Relaxed crystal structures

Sn7Ge3 (I4/mmm), relaxed in r2SCAN:
{"group": "I4/mmm", "cell": {"a": 4.179, "c": 29.447}, "sites": [["Sn", "2a", 0, 0, 0], ["Sn", "4e", 0, 0, 0.1925], ["Sn", "4e", 0, 0, 0.2975], ["Sn", "4e", 0, 0, 0.4057], ["Ge", "2b", 0, 0, 0.5], ["Ge", "4e", 0, 0, 0.0978]]}

Sn7Ge3 (C2), relaxed in r2SCAN:
{"group": "C2", "cell": {"a": 14.107, "b": 6.308, "c": 9.969, "beta": 135.14}, "sites": [["Ge", "2a", 0, 0, 0], ["Ge", "4c", 0.7966, -0.001, 0.4006], ["Sn", "4c", 0.4034, -0.0018, 0.204], ["Sn", "4c", 0.1966, 0.2492, 0.1092], ["Sn", "4c", 0.6076, 0.2627, 0.303], ["Sn", "2b", 0, 0.2186, 0.5]]}

Sn7Ge3 (C2/m), relaxed in r2SCAN:
{"group": "C2/m", "cell": {"a": 31.921, "b": 4.454, "c": 8.918, "beta": 98.03}, "sites": [["Ge", "4i", 0.0215, 0, 0.1278], ["Sn", "4i", 0.0259, 0, 0.6457], ["Sn", "4i", 0.5691, 0, 0.1571], ["Ge", "4i", 0.5731, 0, 0.6648], ["Sn", "4i", 0.6226, 0, 0.9288], ["Sn", "4i", 0.6207, 0, 0.4438], ["Sn", "4i", 0.1766, 0, 0.9552], ["Sn", "4i", 0.175, 0, 0.4705], ["Sn", "4i", 0.2282, 0, 0.2409], ["Ge", "4i", 0.2244, 0, 0.7353]]}

Sn7Ge3 (P-3), relaxed in r2SCAN:
{"group": "P-3", "cell": {"a": 8.129, "c": 44.061}, "sites": [["Ge", "2c", 0, 0, 0.0277], ["Ge", "6g", 0.4976, -0.0001, 0.0281], ["Ge", "2d", "1/3", "2/3", 0.0468], ["Ge", "6g", 0.8299, 0.1612, 0.0463], ["Ge", "2d", "1/3", "2/3", 0.1026], ["Ge", "6g", 0.8237, 0.1543, 0.1017], ["Sn", "2d", "2/3", "1/3", 0.1245], ["Sn", "6g", 0.1812, 0.8481, 0.1274], ["Sn", "6g", 0.3042, 0.9704, 0.1894], ["Sn", "2c", 0, 0, 0.2156], ["Sn", "2d", "1/3", "2/3", 0.2159], ["Sn", "2d", "2/3", "1/3", 0.1899], ["Sn", "2c", 0, 0, 0.2797], ["Sn", "2d", "1/3", "2/3", 0.2799], ["Sn", "2d", "2/3", "1/3", 0.2662], ["Sn", "6g", 0.6669, 0.015, 0.2962], ["Sn", "6g", 0.6668, 0.0035, 0.361], ["Sn", "6g", 0.3311, -0.0023, 0.382], ["Sn", "6g", 0.3325, -0.0012, 0.4467], ["Sn", "2c", 0, 0, 0.4677], ["Sn", "2d", "1/3", "2/3", 0.468], ["Sn", "2d", "2/3", "1/3", 0.4673]]}

Sn7Ge3 (C2), relaxed in r2SCAN:
{"group": "C2", "cell": {"a": 14.073, "b": 6.309, "c": 28.194, "beta": 89.86}, "sites": [["Sn", "2a", 0, -0.0553, 0], ["Sn", "4c", 0.3042, -0.02, 0.0544], ["Sn", "4c", 0.5987, -0.0128, 0.103], ["Sn", "4c", 0.9009, -0.0068, 0.1466], ["Sn", "4c", 0.1935, -0.0301, 0.1974], ["Sn", "4c", 0.5047, -0.0335, 0.2497], ["Sn", "4c", 0.7988, 0.0006, 0.2983], ["Sn", "4c", 0.0938, -0.0288, 0.3437], ["Sn", "4c", 0.3996, -0.0451, 0.3982], ["Sn", "4c", 0.704, -0.0266, 0.4544], ["Sn", "2b", 0, 0, 0.5], ["Sn", "4c", 0.1478, 0.2264, 0.0249], ["Ge", "4c", 0.4511, 0.2271, 0.0772], ["Ge", "4c", 0.7488, 0.2282, 0.125], ["Ge", "4c", 0.0496, 0.2281, 0.1742], ["Sn", "4c", 0.3499, 0.2279, 0.2232], ["Ge", "4c", 0.6478, 0.2268, 0.2716], ["Ge", "4c", 0.95, 0.2265, 0.3227], ["Sn", "4c", 0.2478, 0.2263, 0.3735], ["Sn", "4c", 0.5497, 0.2262, 0.4247], ["Ge", "4c", 0.8498, 0.2265, 0.4739]]}

Sn7Ge3 (Imm2), relaxed in r2SCAN:
{"group": "Imm2", "cell": {"a": 22.301, "b": 4.456, "c": 6.31}, "sites": [["Ge", "2a", 0, 0, 0.125], ["Sn", "4c", 0.2031, 0, 0.0912], ["Sn", "4c", 0.3969, 0, 0.1254], ["Sn", "2b", 0, 0.5, 0.8888], ["Ge", "4c", 0.7032, 0, 0.353], ["Sn", "4c", 0.9005, 0, 0.3553]]}

Sn7Ge3 (P21), relaxed in r2SCAN:
{"group": "P2_1", "cell": {"a": 7.684, "b": 7.322, "c": 11.763, "beta": 109.11}, "sites": [["Sn", "2a", 0.4339, 0, 0.198], ["Sn", "2a", 0.036, 0.0019, 0.3997], ["Ge", "2a", 0.6317, 0.0014, 0.6056], ["Ge", "2a", 0.2303, 0.0006, 0.8042], ["Ge", "2a", 0.8328, -0.0005, -0.0053], ["Sn", "2a", 0.4401, 0.3889, 0.1989], ["Sn", "2a", 0.0378, 0.3887, 0.3903], ["Sn", "2a", 0.6159, 0.3646, 0.5895], ["Sn", "2a", 0.2274, 0.3649, 0.8119], ["Sn", "2a", 0.8461, 0.3659, 0.0074]]}

SnGe (P63mc), relaxed in r2SCAN:
{"group": "P6_3mc", "cell": {"a": 4.317, "c": 7.121}, "sites": [["Sn", "2b", "1/3", "2/3", 0], ["Ge", "2b", "1/3", "2/3", 0.3742]]}

Sn12Ge5 (Fd-3m), relaxed in r2SCAN:
{"group": "Fd-3m", "origin": 2, "cell": {"a": 16.978}, "sites": [["Ge", "8a", 0.125, 0.125, 0.125], ["Ge", "32e", 0.211, 0.211, 0.211], ["Sn", "96g", 0.1833, 0.1833, 0.363]]}

Sn7Ge3 (P1), relaxed in r2SCAN:
{"group": "P1", "cell": {"a": 7.708, "b": 6.311, "c": 7.722, "alpha": 65.8, "beta": 80.24, "gamma": 65.91}, "sites": [["Ge", "1a", 0, 0, 0], ["Ge", "1a", 0.6031, 0.5823, 0.2044], ["Sn", "1a", 0.2171, 0.2125, 0.3902], ["Sn", "1a", 0.7914, 0.8253, 0.5924], ["Sn", "1a", 0.4069, 0.3886, 0.7883], ["Sn", "1a", 0.3068, 0.0187, 0.0987], ["Sn", "1a", 0.8907, 0.6627, 0.2844], ["Ge", "1a", 0.5077, 0.2713, 0.4818], ["Sn", "1a", 0.1045, 0.8629, 0.7044], ["Sn", "1a", 0.7091, 0.4413, 0.9083]]}

Sn7Ge3 (P1), relaxed in r2SCAN:
{"group": "P1", "cell": {"a": 7.714, "b": 7.718, "c": 12.62, "alpha": 114.13, "beta": 114.13, "gamma": 80.24}, "sites": [["Ge", "1a", 0, 0, 0], ["Ge", "1a", -0.0096, 0.0159, 0.491], ["Ge", "1a", 0.5957, 0.2223, 0.201], ["Sn", "1a", 0.5947, 0.2209, 0.7043], ["Sn", "1a", 0.2066, 0.4079, 0.3845], ["Sn", "1a", 0.2026, 0.425, 0.8994], ["Sn", "1a", 0.7828, 0.6095, 0.5767], ["Sn", "1a", 0.7981, 0.6159, 0.0832], ["Sn", "1a", 0.3941, 0.8105, 0.8011], ["Sn", "1a", 0.3862, 0.7968, 0.2839], ["Sn", "1a", 0.8832, 0.2993, 0.1589], ["Sn", "1a", 0.8973, 0.308, 0.6624], ["Ge", "1a", 0.496, 0.4993, 0.3539], ["Ge", "1a", 0.4944, 0.5167, 0.8711], ["Ge", "1a", 0.0934, 0.7206, 0.0632], ["Sn", "1a", 0.0973, 0.7224, 0.561], ["Sn", "1a", 0.7102, 0.9083, 0.7789], ["Sn", "1a", 0.6992, 0.9249, 0.2709], ["Sn", "1a", 0.2937, 0.1194, 0.9861], ["Sn", "1a", 0.2877, 0.1056, 0.4699]]}

Sn7Ge3 (P-1), relaxed in r2SCAN:
{"group": "P-1", "cell": {"a": 7.727, "b": 7.725, "c": 11.782, "alpha": 70.88, "beta": 83.73, "gamma": 70.56}, "sites": [["Sn", "2i", 0.1725, 0.0394, 0.3045], ["Sn", "2i", 0.1743, 0.2457, 0.8941], ["Sn", "2i", 0.3041, 0.0685, 0.5102], ["Sn", "2i", 0.3038, 0.4805, 0.6864], ["Sn", "2i", 0.3049, 0.6518, 0.302], ["Sn", "2i", 0.3059, 0.2738, 0.0999], ["Sn", "2i", 0.3057, 0.8525, 0.9021], ["Ge", "2i", 0.1719, 0.4433, 0.498], ["Ge", "2i", 0.1894, 0.6359, 0.1017], ["Ge", "2i", 0.1898, 0.8366, 0.7022]]}
